Relaxed structures: Pa-3 RuS2(100) on Pm-3m KMgF3(100)

1 cell of RuS2(100) on 2 of KMgF3(100), with [001] along [011]; the film is strained by −0.6% and −0.6% in the plane and +0.3% along its normal. The learned potential PET-MAD placed the film on the substrate, for up to three pairs of terminations. DFT then relaxed up to 6 Å on each side of the interface, with the rest of the substrate held and the rest of the film rigid, and the same atoms of each slab alone.

The interface (30 F, 10 K, 10 Mg, 16 Ru and 32 S atoms), relaxed in r2SCAN+rVV10:
98
Lattice="3.95 3.95 0 -3.95 3.95 0 0 0 56" pbc="T T F"
F 1.971 1.975 7.351
K -0.001 3.949 7.426
K 3.949 3.949 7.426
F 1.971 5.925 7.351
F -0.002 1.975 9.345
Mg 1.972 1.975 9.33
F -1.976 3.95 9.347
F 1.974 3.95 9.347
F -0.002 5.925 9.345
Mg 1.972 5.925 9.33
F 1.973 1.975 11.323
K -0.003 3.946 11.335
F 1.973 5.925 11.323
K -0.003 7.896 11.335
Mg -1.975 1.975 13.309
F 0 1.975 13.309
Mg 1.975 1.975 13.309
F -1.975 3.95 13.309
F 1.975 3.95 13.309
F 0 5.925 13.309
K 0 0 15.284
F -1.975 1.975 15.284
F 1.975 1.975 15.284
K 0 3.95 15.284
Mg -1.975 1.975 17.259
F 0 1.975 17.259
Mg 1.975 1.975 17.259
F -1.975 3.95 17.259
F 1.975 3.95 17.259
F 0 5.925 17.259
K 0 0 19.234
F -1.975 1.975 19.234
F 1.975 1.975 19.234
K 0 3.95 19.234
Mg -1.98 1.98 21.215
F -1.975 3.95 21.197
Mg -1.969 5.919 21.215
F 0.001 5.924 21.197
F 0.001 1.975 21.252
F 1.976 3.95 21.252
F -2.04 2.044 23.202
K 0.005 3.941 23.233
K 3.943 3.953 23.233
F -1.904 5.859 23.202
F 0.006 1.94 25.087
F 1.942 3.954 25.087
Mg -1.975 1.979 25.151
Mg -1.969 5.923 25.151
F -1.912 3.957 25.38
F 0.009 5.987 25.381
S -1.388 1.676 27.72
S 1.679 2.559 27.72
Ru -0.321 3.595 28.38
Ru 3.599 3.626 28.38
S -2.289 4.725 28.911
S 0.777 5.608 28.91
S -0.274 2.788 30.45
S 2.792 3.673 30.45
Ru -2.244 5.651 31.101
Ru 1.704 5.652 31.1
S -3.327 3.677 31.744
S -0.27 4.569 31.745
S -1.357 1.706 33.279
S 1.713 2.592 33.28
Ru -0.265 3.682 33.913
Ru -0.265 7.633 33.912
S -2.242 4.775 34.548
S 0.827 5.658 34.547
S -0.266 2.799 36.097
S 2.803 3.682 36.096
Ru -2.237 5.657 36.732
Ru 1.712 5.655 36.731
S -3.328 3.68 37.364
S -0.263 4.564 37.366
S -1.357 1.706 38.915
S 1.713 2.592 38.917
Ru -0.265 3.682 39.55
Ru -0.265 7.633 39.548
S -2.242 4.775 40.184
S 0.827 5.658 40.183
S -0.266 2.799 41.733
S 2.803 3.682 41.733
Ru -2.237 5.657 42.368
Ru 1.712 5.655 42.367
S -3.328 3.68 43
S -0.263 4.564 43.002
S -1.343 1.7 44.539
S 1.71 2.6 44.541
Ru -0.271 3.685 45.184
Ru -0.254 7.619 45.184
S -2.256 4.762 45.84
S 0.822 5.635 45.84
S -0.322 2.735 47.392
S 2.745 3.62 47.392
Ru -2.297 5.554 47.921
Ru 1.613 5.593 47.922
S -3.384 3.634 48.632
S -0.311 4.505 48.637

The strained slab of Pa-3 RuS2(100) alone (16 Ru and 32 S atoms), relaxed in r2SCAN+rVV10:
48
Lattice="3.95 3.95 0 -3.95 3.95 0 0 0 34.56" pbc="T T F"
S -1.387 1.679 6.819
S 1.681 2.559 6.819
Ru -0.316 3.586 7.527
Ru 3.587 3.631 7.527
S -2.29 4.726 8.041
S 0.779 5.608 8.04
S -0.279 2.782 9.591
S 2.784 3.669 9.59
Ru 1.701 1.701 10.237
Ru 1.703 5.649 10.237
S -3.331 3.674 10.882
S -0.275 4.567 10.883
S -1.361 1.703 12.418
S 1.709 2.588 12.419
Ru -0.269 3.678 13.052
Ru 3.68 3.68 13.051
S -2.246 4.772 13.687
S 0.822 5.655 13.686
S -0.27 2.795 15.236
S 2.798 3.679 15.235
Ru -2.241 5.654 15.871
Ru 1.708 5.652 15.87
S -3.333 3.677 16.503
S -0.267 4.561 16.505
S -1.361 1.703 18.054
S 1.709 2.588 18.056
Ru -0.269 3.678 18.689
Ru 3.68 3.68 18.688
S -2.246 4.772 19.323
S 0.822 5.655 19.322
S -0.27 2.795 20.872
S 2.798 3.679 20.872
Ru -2.241 5.654 21.507
Ru 1.708 5.652 21.506
S -3.333 3.677 22.139
S -0.267 4.561 22.141
S -1.348 1.697 23.678
S 1.706 2.596 23.68
Ru -0.275 3.682 24.323
Ru -0.258 7.616 24.323
S -2.261 4.758 24.979
S 0.817 5.631 24.979
S -0.326 2.731 26.531
S 2.74 3.617 26.531
Ru -2.301 5.551 27.06
Ru 1.609 5.59 27.061
S -3.388 3.631 27.771
S -0.315 4.502 27.776

The interface (30 F, 10 K, 10 Mg, 16 Ru and 32 S atoms), relaxed in r2SCAN+rVV10:
98
Lattice="3.95 3.95 0 -3.95 3.95 0 0 0 56" pbc="T T F"
F -0.003 1.976 7.139
F -1.984 3.95 7.139
F 1.966 3.95 7.139
F -0.003 5.926 7.139
Mg 1.971 1.976 7.248
Mg 1.971 5.926 7.248
K -0.003 3.949 9.133
K 3.947 3.949 9.133
F 1.974 1.975 9.188
F 1.974 5.925 9.188
Mg -1.974 1.976 11.168
F -0.002 1.975 11.16
Mg 1.976 1.976 11.168
F -1.979 3.951 11.161
F 1.971 3.95 11.161
F -0.002 5.925 11.16
K 0 0 13.149
F -1.975 1.975 13.149
F 1.975 1.975 13.149
K 0 3.95 13.149
Mg -1.975 1.975 15.124
F 0 1.975 15.124
Mg 1.975 1.975 15.124
F -1.975 3.95 15.124
F 1.975 3.95 15.124
F 0 5.925 15.124
K 0 0 17.099
F -1.975 1.975 17.099
F 1.975 1.975 17.099
K 0 3.95 17.099
Mg -1.975 1.975 19.074
F 0 1.975 19.074
Mg 1.975 1.975 19.074
F -1.975 3.95 19.074
F 1.975 3.95 19.074
F 0 5.925 19.074
K -0.006 3.947 21.05
F 1.965 1.977 21.063
K 3.943 3.948 21.05
F 1.972 5.919 21.063
F -0.013 1.966 23.04
F -1.991 3.945 23.02
F 1.96 3.944 23.04
F -0.013 5.917 23.02
Mg 1.962 1.968 23.069
Mg 1.961 5.919 23.069
K -0.037 3.94 24.898
K -0.017 7.872 24.907
F -1.968 5.905 25.059
F 1.942 5.945 25.056
S -0.165 0.824 27.905
S 0.727 3.883 27.908
Ru 1.749 1.891 28.577
Ru 1.794 5.796 28.578
S -1.066 3.866 29.1
S -0.182 6.933 29.101
S 0.944 1.926 30.647
S 1.827 4.993 30.649
Ru -0.142 3.906 31.295
Ru 3.807 3.907 31.295
S -2.119 2.824 31.94
S -1.226 5.88 31.939
S -0.137 0.846 33.476
S 0.744 3.91 33.474
Ru 1.835 1.937 34.108
Ru 1.836 5.886 34.109
S -1.023 3.912 34.743
S -0.142 6.979 34.744
S 0.953 1.936 36.292
S 1.834 5.003 36.293
Ru -0.138 3.909 36.927
Ru 3.814 3.912 36.928
S -2.113 2.818 37.562
S -1.228 5.885 37.56
S -0.137 0.846 39.113
S 0.744 3.91 39.111
Ru 1.835 1.937 39.744
Ru 1.836 5.886 39.746
S -1.023 3.912 40.379
S -0.142 6.979 40.38
S 0.953 1.936 41.929
S 1.834 5.003 41.929
Ru -0.138 3.909 42.563
Ru 3.814 3.912 42.564
S -2.113 2.818 43.198
S -1.228 5.885 43.196
S -0.14 0.854 44.736
S 0.757 3.904 44.735
Ru 1.847 1.923 45.38
Ru 1.829 5.889 45.38
S -1.028 3.889 46.036
S -0.156 6.966 46.036
S 0.895 1.874 47.587
S 1.779 4.939 47.588
Ru -0.236 3.847 48.118
Ru 3.753 3.808 48.117
S -2.16 2.759 48.832
S -1.284 5.838 48.828
